Relaxed structures from a DFT study of a regular Si-O bond near the interface of Al2O3 on Si(001)

They can include metastable forms and reference structures, such as a clean host or a free molecule. Learned potentials proposed many of the starting structures, and made any amorphous part.

A reaction's end (Al54H6O94Si104), relaxed in r2SCAN:
258
Lattice="10.8885 0 0 0 10.8885 0 0.0498 0.3116 31.9149" pbc="T T T"
O 1.457 4.263 -0.002
O 4.032 7.1 0.088
Si 8.363 2.58 0.543
Si 0.237 5.306 0.509
Si 5.101 5.929 0.523
Si 5.995 10.445 0.49
Si 7.725 8.78 0.625
Si 10.685 0.434 0.684
Si 2.56 3.207 0.678
Si 3.042 8.265 0.693
Si 6.851 1.353 1.834
Si 1.374 6.98 1.784
Si 6.795 6.989 1.823
Si 1.422 1.566 1.937
Si 9.56 4.177 1.853
Si 9.476 9.704 1.881
Si 4.091 4.36 1.974
Si 4.299 9.694 1.985
Si 5.5 2.859 3.138
Si 8.198 5.607 3.137
Si 2.829 0.175 3.214
Si 0.023 8.327 3.157
Si 8.19 0.153 3.338
Si 10.885 2.871 3.303
Si 2.692 5.682 3.295
Si 5.53 8.285 3.355
Si 6.842 4.245 4.52
Si 9.541 6.977 4.542
Si 1.399 9.699 4.529
Si 4.136 1.56 4.58
Si 1.364 4.271 4.622
Si 9.548 1.525 4.663
Si 4.088 6.985 4.654
Si 6.86 9.663 4.69
Si 0.052 0.152 5.942
Si 2.75 2.901 5.944
Si 5.476 5.588 5.925
Si 5.468 0.183 5.967
Si 8.175 2.921 5.955
Si 10.89 5.636 5.951
Si 8.227 8.307 5.991
Si 2.73 8.366 5.958
Si 1.388 1.529 7.31
Si 6.823 1.557 7.321
Si 4.112 4.257 7.296
Si 9.538 4.274 7.319
Si 1.375 6.997 7.312
Si 6.825 6.952 7.314
Si 4.089 9.716 7.322
Si 9.582 9.7 7.315
Si 2.757 5.625 8.646
Si 2.73 0.173 8.685
Si 8.209 0.191 8.651
Si 5.447 2.912 8.671
Si 10.9 2.895 8.665
Si 8.184 5.619 8.688
Si 5.46 8.339 8.661
Si 0.031 8.357 8.679
Si 4.081 1.551 10.016
Si 1.388 4.269 10.001
Si 6.819 4.257 10.033
Si 4.106 6.973 10.037
Si 9.542 7.018 10.018
Si 6.833 9.728 9.997
Si 9.539 1.543 10.059
Si 1.364 9.709 10.061
Si 5.48 0.222 11.341
Si 0.03 5.654 11.332
Si 10.887 0.176 11.438
Si 2.711 2.889 11.377
Si 8.14 2.892 11.414
Si 5.502 5.634 11.402
Si 2.726 8.326 11.387
Si 8.188 8.388 11.374
Si 4.12 9.735 12.639
Si 4.147 4.202 12.686
Si 9.521 4.333 12.657
Si 6.783 1.529 12.817
Si 1.345 1.56 12.79
Si 1.357 6.967 12.763
Si 6.864 7.042 12.755
Si 9.498 9.72 12.816
Si 2.79 0.146 14.04
Si 2.79 5.541 13.989
Si 5.469 8.443 14.03
Si 10.763 2.969 14.053
Si 8.285 5.717 14.098
Si 10.858 8.326 14.147
Si 8.089 0.155 14.224
Si 5.407 2.887 14.19
Si 4.09 7.031 15.235
Si 1.399 4.209 15.336
Si 6.86 4.4 15.376
Si 1.375 9.738 15.376
Si 9.364 1.686 15.508
Si 4.042 1.418 15.585
Si 6.678 9.702 15.63
Si 9.578 6.994 15.659
Si 0.352 0.661 16.42
Si 2.099 2.3 16.555
Si 5.67 5.987 16.587
Si 2.627 8.192 16.612
Si 0.497 5.833 16.721
Si 7.902 2.99 16.963
Si 7.937 8.145 16.982
O 1.541 7.049 17.149
Si 5.689 0.488 17.196
O 6.277 2.251 17.22
H 5.579 2.923 17.271
O 6.82 6.959 17.308
H 4.926 5.306 17.675
O 7.373 0.397 17.833
O 3.584 8.714 17.793
H 7.889 10.449 17.787
H 0.065 0.353 17.853
O 2.138 2.378 18.228
O 0.431 5.049 18.16
O 8.489 8.882 18.336
O 8.336 3.315 18.462
O 5.158 0.46 18.813
Al 1.597 0.874 19.28
Al 0.979 3.647 19.252
O 1.494 10.047 19.269
Al 3.745 8.253 19.443
Al 7.069 0.756 19.61
O 5.427 7.585 19.629
O 0.328 2.058 19.73
O 2.419 4.664 19.663
Al 1.147 6.073 19.704
O 5.35 4.714 19.796
O 8.817 0.519 19.885
O 7.94 5.543 19.882
Al 6.276 6.115 20.045
O 10.703 7.246 20.021
O 2.262 7.472 19.998
Al 8.691 9.521 20.037
Al 7.738 3.716 20.17
O 6.645 2.286 20.325
Al 4.378 0.221 20.444
Al 0.9 8.786 20.359
O 6.931 10.031 20.413
O 0.096 4.779 20.507
O 2.831 1.057 20.558
Al 3.871 4.426 20.591
Al 9.242 6.471 20.713
O 4.256 9.396 20.706
Al 9.894 1.547 20.752
O 10.238 9.582 20.872
Al 5.952 8.663 21.027
O 8.212 7.994 21.098
O 9.139 3.089 21.238
O 4.125 3.019 21.639
O 6.146 6.611 21.793
O 5.288 0.709 21.896
Al 2.693 2.002 22.048
O 3.455 5.515 22.018
O 10.704 0.889 22.135
Al 5.868 2.485 22.069
O 6.962 4.029 22.063
O 1.445 9.209 22.146
O 1.481 3.301 22.204
Al 10.56 4.338 22.175
O 9.134 5.606 22.29
Al 10.699 9.986 22.564
Al 4.712 6.444 22.782
O 6.205 9.104 22.768
O 7.412 1.635 22.923
Al 8.291 8.37 22.874
Al 6.706 10.893 22.894
Al 8.367 3.092 23.01
Al 2.219 4.696 22.986
Al 7.284 5.534 23.104
O 0.761 5.631 23.069
O 10.061 8.287 23.243
O 8.375 10.149 23.242
O 4.019 7.916 23.319
O 2.136 1.06 23.414
Al 2.485 8.745 23.438
O 10.118 3.102 23.537
Al 0.345 1.667 23.714
O 5.328 2.709 23.961
O 5.529 5.528 24.005
Al 0.069 6.976 23.999
O 7.691 7.114 23.961
O 7.979 4.309 24.339
Al 5.029 9.177 24.281
O 10.725 10.796 24.319
O 2.996 4.057 24.407
O 5.813 10.817 24.519
O 1.519 7.843 24.624
O 3.282 9.843 24.625
Al 4.761 4.169 24.706
Al 9.096 10.434 24.852
Al 2.257 0.447 25.134
Al 5.143 1.411 25.094
O 10.279 6.14 25.387
O 1.052 1.988 25.459
Al 8.894 5.044 25.61
Al 7.403 7.643 25.64
O 3.519 1.59 25.746
O 5.727 8.272 25.664
O 8.547 9.007 25.728
Al 2.331 3.158 25.896
O 8.564 0.579 26.196
Al 2.002 8.387 26.271
O 1.518 10.18 26.441
O 4.481 4.313 26.483
O 1.867 4.919 26.52
O 7.733 6.077 26.453
O 5.919 2.018 26.572
O 9.892 4.208 26.831
O 3.486 7.42 26.784
Al 0.299 5.711 26.941
Al 3.401 5.682 27.083
Al 7.379 1.35 27.195
O 0.808 7.486 27.23
Al 5.209 8.091 27.436
Al 8.236 9.723 27.388
Al 4.729 2.832 27.671
O 7.254 8.268 27.727
Al 0.434 10.855 27.708
O 2.731 2.896 27.775
O 9.966 9.704 27.945
Al 9.695 2.957 28.006
O 7.985 2.628 28.189
Al 7.624 6.565 28.18
O 7.063 10.868 28.231
O 10.623 1.493 28.346
O 5.658 6.507 28.256
O 4.687 9.406 28.387
O 9.449 6.856 28.53
Al 10.641 8.115 28.512
O 0.541 5.192 28.7
O 4.431 1.327 28.761
O 3.323 5.265 28.868
O 1.796 10.919 28.928
Al 2.705 1.519 28.963
O 5.603 3.75 28.953
Al 1.924 4.17 28.959
Al 5.458 10.736 29.123
O 7.965 5.2 29.297
Al 5.013 5.375 29.422
Al 7.285 3.614 29.526
Al 9.819 5.383 29.621
O 9.92 3.495 29.694
O 1.652 2.65 29.935
O 0.552 8.558 29.922
Al 10.846 2.043 30.189
Al 1.392 9.93 30.375
O 5.699 10.929 30.836
O 0.379 0.405 31.036
O 5.534 5.548 31.037
O 7.53 3.144 31.148
O 10.285 6.02 31.158
H 8.195 8.722 31.153
H 3.449 2.905 31.524
O 2.642 9.628 31.473
O 9.777 1.975 31.882

A reaction's end (Al54H6O94Si104), relaxed in HSE06:
258
Lattice="10.8885 0 0 0 10.8885 0 0.0498 0.3116 31.9149" pbc="T T T"
O 1.425 4.232 0.079
O 4.017 7.09 0.126
Si 0.22 5.292 0.543
Si 5.095 5.925 0.538
Si 5.995 10.427 0.508
Si 8.367 2.581 0.555
Si 10.689 0.455 0.688
Si 2.542 3.186 0.724
Si 3.024 8.248 0.729
Si 7.725 8.768 0.667
Si 6.859 1.34 1.844
Si 1.368 6.959 1.821
Si 9.546 4.169 1.889
Si 6.787 6.979 1.855
Si 9.486 9.709 1.894
Si 1.414 1.554 1.986
Si 4.098 4.343 1.988
Si 4.296 9.68 2.005
Si 2.832 0.158 3.244
Si 5.509 2.843 3.156
Si 8.189 5.597 3.173
Si 0.025 8.321 3.181
Si 10.879 2.865 3.337
Si 2.7 5.663 3.317
Si 8.198 0.146 3.354
Si 5.528 8.276 3.381
Si 4.148 1.545 4.602
Si 6.844 4.222 4.551
Si 1.373 4.255 4.649
Si 9.547 6.966 4.565
Si 1.408 9.678 4.558
Si 9.552 1.51 4.693
Si 4.094 6.966 4.679
Si 6.871 9.652 4.709
Si 0.063 0.134 5.965
Si 5.482 0.168 5.99
Si 2.762 2.883 5.966
Si 8.182 2.9 5.986
Si 0.013 5.624 5.974
Si 5.482 5.569 5.951
Si 2.739 8.345 5.987
Si 8.237 8.293 6.014
Si 1.405 1.508 7.33
Si 4.123 4.235 7.322
Si 9.552 4.256 7.34
Si 6.839 6.933 7.333
Si 1.39 6.974 7.342
Si 4.106 9.694 7.343
Si 9.6 9.677 7.34
Si 6.84 1.529 7.356
Si 2.749 0.152 8.704
Si 8.23 0.156 8.686
Si 0.028 2.872 8.681
Si 5.47 2.896 8.694
Si 2.77 5.599 8.677
Si 8.202 5.602 8.709
Si 0.05 8.336 8.708
Si 5.48 8.317 8.681
Si 4.114 1.524 10.029
Si 1.397 4.239 10.026
Si 9.561 6.993 10.045
Si 6.863 9.679 10.034
Si 9.565 1.518 10.08
Si 6.84 4.242 10.059
Si 4.133 6.947 10.056
Si 1.392 9.686 10.085
Si 5.518 0.195 11.353
Si 2.741 2.859 11.381
Si 8.168 2.871 11.427
Si 0.036 5.622 11.36
Si 5.533 5.625 11.435
Si 2.762 8.3 11.403
Si 8.208 8.329 11.431
Si 0.026 0.151 11.462
Si 4.184 9.692 12.649
Si 4.162 4.187 12.687
Si 9.524 4.306 12.698
Si 1.401 1.524 12.798
Si 6.817 1.51 12.826
Si 1.382 6.941 12.762
Si 9.519 9.694 12.838
Si 6.903 6.975 12.85
Si 10.833 2.951 14.031
Si 2.822 5.533 13.992
Si 2.861 10.994 14.037
Si 10.883 8.283 14.142
Si 5.537 8.448 14.086
Si 8.142 0.167 14.245
Si 5.441 2.882 14.176
Si 8.261 5.575 14.234
Si 4.154 6.994 15.232
Si 1.425 4.205 15.333
Si 1.444 9.674 15.341
Si 4.081 1.475 15.537
Si 9.485 1.673 15.49
Si 6.809 4.216 15.568
Si 9.605 6.963 15.663
Si 6.765 9.73 15.698
Si 0.433 0.593 16.374
Si 2.106 2.269 16.498
Si 5.709 5.983 16.642
Si 2.678 8.142 16.6
Si 0.519 5.818 16.739
Si 7.961 2.728 17.04
Si 8.007 8.168 16.992
Si 5.6 0.488 17.086
O 1.578 7.02 17.134
O 6.884 6.985 17.242
O 7.024 1.352 17.502
H 0.145 0.317 17.812
O 4.798 3.082 17.799
H 4.915 5.596 17.813
O 3.589 8.702 17.796
H 3.906 2.886 18.117
O 2.157 2.355 18.18
O 0.449 5.054 18.193
O 8.544 8.797 18.373
O 8.323 3.336 18.471
H 5.153 3.694 18.473
O 5.234 0.353 18.727
Al 1.031 3.633 19.241
Al 1.61 0.852 19.264
O 1.489 10.035 19.292
Al 7.039 0.887 19.396
Al 3.735 8.258 19.451
O 8.797 0.606 19.614
O 2.477 4.642 19.634
O 5.439 7.606 19.637
O 0.353 2.049 19.684
Al 1.148 6.049 19.742
O 5.342 4.729 19.839
O 7.913 5.585 19.866
Al 8.659 9.632 19.928
O 2.247 7.466 19.998
Al 6.258 6.141 20.071
O 10.688 7.209 20.091
Al 7.716 3.748 20.154
O 6.608 2.311 20.301
O 6.932 10.17 20.33
Al 4.449 0.219 20.391
Al 0.859 8.779 20.358
O 2.909 1.079 20.473
Al 9.854 1.574 20.637
Al 3.862 4.449 20.646
O 0.234 4.688 20.555
Al 9.129 6.608 20.704
O 4.286 9.414 20.677
O 10.172 9.618 20.819
Al 6.025 8.738 20.956
O 8.084 8.085 21.076
O 9.106 3.107 21.178
O 4.139 3.035 21.652
O 6.125 6.569 21.815
O 5.246 0.734 21.896
O 10.638 0.913 22.047
Al 2.802 1.911 22.043
Al 5.87 2.496 22.055
O 6.955 4.039 22.054
Al 10.456 4.414 22.149
O 3.403 5.507 22.056
O 1.383 9.194 22.119
O 9.094 5.67 22.233
O 1.527 3.133 22.366
Al 10.648 10.019 22.525
O 6.219 9.127 22.725
Al 4.676 6.461 22.786
O 7.38 1.657 22.9
Al 8.214 8.428 22.878
Al 6.678 10.921 22.887
Al 8.34 3.106 22.982
Al 2.172 4.64 23.013
O 0.72 5.596 23.063
Al 7.239 5.559 23.101
O 10.003 8.292 23.187
O 8.355 10.2 23.245
O 2.177 0.899 23.324
O 3.996 7.961 23.265
Al 2.437 8.756 23.412
Al 0.43 1.78 23.526
O 10.084 3.148 23.455
O 5.316 2.725 23.972
O 5.501 5.554 24.013
Al 10.912 6.984 23.955
O 7.664 7.139 23.956
O 10.744 10.817 24.247
O 7.974 4.339 24.311
Al 4.991 9.177 24.271
O 2.999 4.12 24.453
O 5.744 10.822 24.479
O 1.479 7.83 24.579
Al 4.765 4.186 24.719
O 3.213 9.76 24.704
Al 9.13 10.468 24.834
Al 2.17 0.434 25.082
Al 5.1 1.415 25.087
O 1.063 2.037 25.302
O 10.275 6.143 25.366
Al 8.888 5.056 25.596
Al 7.405 7.671 25.643
O 5.718 8.289 25.642
O 3.469 1.561 25.685
O 8.56 9.032 25.696
Al 2.344 3.13 25.864
O 8.545 0.583 26.186
Al 2.01 8.426 26.205
O 7.737 6.093 26.439
O 1.46 10.212 26.438
O 4.512 4.328 26.493
O 5.886 1.998 26.572
O 1.865 4.881 26.603
O 9.882 4.215 26.815
O 3.481 7.425 26.756
Al 0.289 5.736 26.929
Al 3.421 5.692 27.071
Al 7.364 1.356 27.193
O 0.812 7.511 27.187
Al 5.204 8.105 27.418
Al 8.236 9.748 27.354
O 2.769 2.866 27.726
Al 4.748 2.853 27.692
O 7.259 8.279 27.668
Al 0.427 10.855 27.745
O 9.949 9.72 27.936
Al 9.683 2.974 28
O 7.974 2.639 28.178
Al 7.629 6.581 28.164
O 7.067 10.874 28.229
O 10.629 1.516 28.332
O 5.666 6.532 28.256
O 4.705 9.416 28.382
O 9.447 6.883 28.529
Al 10.647 8.133 28.477
O 0.52 5.225 28.689
O 4.447 1.345 28.792
Al 1.919 4.192 28.815
O 3.338 5.265 28.843
O 1.808 10.944 28.941
Al 2.719 1.539 28.959
O 5.622 3.771 28.964
Al 5.468 10.74 29.134
O 7.974 5.221 29.287
Al 5.019 5.394 29.42
Al 7.306 3.633 29.535
Al 9.824 5.407 29.623
O 9.91 3.509 29.683
O 1.657 2.707 29.868
O 0.555 8.608 29.875
Al 10.87 2.082 30.177
Al 1.4 9.951 30.385
O 5.711 10.902 30.851
O 0.406 0.45 31.043
O 5.523 5.572 31.038
O 7.543 3.168 31.16
O 10.293 6.007 31.175
H 8.197 8.701 31.201
O 2.603 9.606 31.516
H 3.387 2.86 31.554
O 9.788 1.996 31.891

A reaction's end (Al54H6O94Si104), relaxed in HSE06:
258
Lattice="10.8885 0 0 0 10.8885 0 0.0498 0.3116 31.9149" pbc="T T T"
O 1.433 4.249 0.058
O 4.014 7.097 0.116
Si 0.221 5.3 0.533
Si 5.09 5.932 0.532
Si 5.988 10.441 0.507
Si 8.362 2.583 0.552
Si 10.68 0.453 0.692
Si 2.542 3.2 0.717
Si 3.024 8.258 0.717
Si 7.717 8.784 0.659
Si 6.848 1.354 1.842
Si 1.361 6.974 1.808
Si 6.78 6.992 1.843
Si 9.543 4.179 1.875
Si 9.473 9.717 1.897
Si 1.407 1.567 1.973
Si 4.089 4.36 1.987
Si 4.287 9.692 1.997
Si 5.499 2.859 3.149
Si 2.823 0.174 3.232
Si 8.184 5.612 3.155
Si 0.016 8.333 3.172
Si 10.871 2.878 3.325
Si 2.689 5.681 3.309
Si 8.185 0.16 3.35
Si 5.52 8.29 3.37
Si 6.835 4.245 4.534
Si 1.395 9.699 4.545
Si 4.134 1.563 4.59
Si 1.36 4.273 4.636
Si 9.534 6.982 4.553
Si 9.538 1.53 4.681
Si 4.081 6.987 4.668
Si 6.855 9.668 4.699
Si 5.471 5.591 5.934
Si 0.049 0.156 5.951
Si 5.466 0.187 5.976
Si 2.747 2.903 5.953
Si 8.169 2.927 5.969
Si 10.887 5.643 5.959
Si 8.223 8.312 5.999
Si 2.726 8.369 5.971
Si 1.387 1.532 7.316
Si 6.819 1.56 7.331
Si 4.109 4.26 7.303
Si 9.537 4.28 7.326
Si 1.372 7 7.321
Si 6.822 6.956 7.319
Si 4.088 9.72 7.329
Si 9.579 9.703 7.321
Si 2.729 0.177 8.69
Si 8.209 0.196 8.655
Si 5.445 2.917 8.677
Si 10.9 2.899 8.668
Si 2.757 5.629 8.651
Si 8.184 5.625 8.692
Si 5.46 8.344 8.665
Si 0.03 8.362 8.684
Si 4.081 1.555 10.019
Si 1.389 4.271 10.001
Si 6.819 4.263 10.035
Si 4.107 6.977 10.038
Si 9.543 7.022 10.02
Si 6.835 9.731 9.997
Si 9.54 1.548 10.061
Si 1.366 9.713 10.064
Si 5.485 0.227 11.338
Si 0.035 5.658 11.329
Si 10.891 0.182 11.437
Si 2.712 2.894 11.377
Si 8.142 2.899 11.411
Si 5.504 5.641 11.402
Si 2.729 8.33 11.386
Si 8.191 8.393 11.373
Si 4.127 9.74 12.634
Si 4.149 4.208 12.682
Si 9.526 4.339 12.651
Si 6.786 1.537 12.811
Si 1.348 1.566 12.79
Si 1.361 6.97 12.759
Si 6.868 7.048 12.753
Si 9.503 9.725 12.81
Si 2.799 0.154 14.03
Si 10.767 2.975 14.046
Si 2.794 5.546 13.984
Si 5.475 8.451 14.026
Si 8.294 5.725 14.089
Si 10.864 8.329 14.138
Si 8.097 0.164 14.21
Si 5.411 2.894 14.182
Si 4.104 7.029 15.229
Si 1.402 4.213 15.327
Si 6.873 4.403 15.363
Si 1.392 9.736 15.357
Si 9.376 1.687 15.495
Si 4.053 1.419 15.575
Si 6.693 9.714 15.618
Si 9.587 6.998 15.65
Si 0.372 0.663 16.39
Si 2.105 2.303 16.535
Si 5.691 5.992 16.58
Si 2.638 8.188 16.599
Si 0.504 5.836 16.718
Si 7.914 2.987 16.945
Si 7.949 8.158 16.969
O 1.542 7.056 17.119
Si 5.71 0.492 17.177
O 6.296 2.239 17.17
H 5.595 2.904 17.173
O 6.829 6.979 17.287
H 4.964 5.311 17.678
H 0.089 0.354 17.824
O 7.385 0.395 17.824
O 3.579 8.703 17.791
H 7.89 10.442 17.79
O 2.121 2.377 18.207
O 0.449 5.06 18.162
O 8.494 8.894 18.323
O 8.323 3.319 18.446
O 5.173 0.471 18.789
Al 0.993 3.642 19.245
Al 1.593 0.872 19.273
O 1.477 10.05 19.279
Al 3.733 8.251 19.442
Al 7.076 0.762 19.597
O 0.332 2.056 19.724
O 2.426 4.657 19.67
Al 1.142 6.061 19.716
O 5.411 7.574 19.659
O 5.344 4.715 19.804
O 8.819 0.517 19.884
O 7.932 5.542 19.884
O 10.697 7.228 20.038
O 2.249 7.471 19.993
Al 8.687 9.524 20.03
Al 6.269 6.109 20.072
Al 7.737 3.715 20.158
O 6.646 2.287 20.316
Al 4.391 0.236 20.416
Al 0.891 8.78 20.361
O 6.93 10.036 20.396
O 2.844 1.069 20.532
O 0.116 4.752 20.508
Al 3.872 4.421 20.602
Al 9.896 1.55 20.744
Al 9.221 6.482 20.718
O 4.253 9.415 20.677
O 10.227 9.568 20.874
Al 5.94 8.687 21.014
O 8.196 7.997 21.094
O 9.133 3.087 21.224
O 4.127 3.013 21.645
O 6.154 6.585 21.814
O 5.291 0.71 21.878
Al 2.705 1.984 22.041
O 3.454 5.505 22.032
O 10.705 0.88 22.119
Al 5.873 2.481 22.064
O 6.963 4.022 22.064
O 1.434 9.193 22.147
O 1.487 3.272 22.235
Al 10.552 4.338 22.17
O 9.134 5.605 22.283
Al 10.696 9.982 22.561
Al 4.713 6.438 22.79
O 6.193 9.106 22.755
O 7.406 1.633 22.917
Al 8.284 8.368 22.872
Al 6.697 10.893 22.888
Al 8.362 3.092 22.997
Al 2.216 4.68 22.991
Al 7.279 5.531 23.105
O 0.76 5.618 23.065
O 10.054 8.283 23.245
O 8.361 10.145 23.242
O 4.015 7.916 23.306
O 2.142 1.027 23.393
Al 2.477 8.734 23.436
O 10.112 3.094 23.514
Al 0.359 1.673 23.682
O 5.329 2.707 23.964
O 5.526 5.525 24.016
Al 0.065 6.968 23.991
O 7.687 7.114 23.96
O 7.988 4.311 24.331
Al 5.02 9.172 24.275
O 10.718 10.801 24.305
O 2.997 4.072 24.424
O 5.793 10.814 24.501
O 1.516 7.829 24.62
O 3.267 9.819 24.635
Al 4.764 4.163 24.709
Al 9.095 10.427 24.845
Al 2.245 0.438 25.12
Al 5.14 1.407 25.091
O 1.064 1.989 25.427
O 10.293 6.126 25.383
Al 8.9 5.043 25.604
Al 7.403 7.644 25.639
O 3.515 1.576 25.723
O 5.725 8.274 25.658
O 8.552 9 25.718
Al 2.349 3.137 25.887
O 8.543 0.554 26.198
Al 2.004 8.386 26.261
O 7.745 6.08 26.447
O 1.514 10.18 26.444
O 4.493 4.306 26.484
O 5.913 2.001 26.577
O 1.875 4.889 26.569
O 9.89 4.204 26.829
O 3.487 7.414 26.78
Al 0.3 5.708 26.943
Al 3.42 5.677 27.082
Al 7.374 1.339 27.205
O 0.811 7.483 27.224
Al 5.217 8.091 27.434
Al 8.238 9.727 27.371
Al 4.742 2.83 27.682
O 7.258 8.265 27.706
Al 0.439 10.849 27.721
O 2.76 2.872 27.757
O 9.965 9.705 27.93
Al 9.695 2.958 28.007
O 7.987 2.621 28.187
Al 7.632 6.564 28.171
O 7.069 10.86 28.243
O 10.63 1.497 28.341
O 5.667 6.507 28.253
O 4.705 9.4 28.395
O 9.451 6.861 28.536
Al 10.641 8.119 28.5
O 0.535 5.195 28.699
O 4.442 1.325 28.779
Al 1.93 4.171 28.883
O 3.338 5.255 28.857
O 1.801 10.929 28.94
Al 2.717 1.522 28.966
O 5.618 3.752 28.959
Al 5.467 10.728 29.138
O 7.974 5.201 29.29
Al 5.023 5.375 29.422
Al 7.302 3.614 29.53
Al 9.825 5.387 29.624
O 9.918 3.493 29.691
O 1.66 2.675 29.904
O 0.541 8.59 29.903
Al 10.864 2.058 30.183
Al 1.387 9.943 30.386
O 5.702 10.914 30.852
O 0.39 0.432 31.049
O 5.521 5.566 31.04
O 7.537 3.158 31.157
O 10.288 6.007 31.168
H 8.192 8.722 31.193
O 2.61 9.615 31.502
H 3.404 2.881 31.556
O 9.78 1.99 31.893
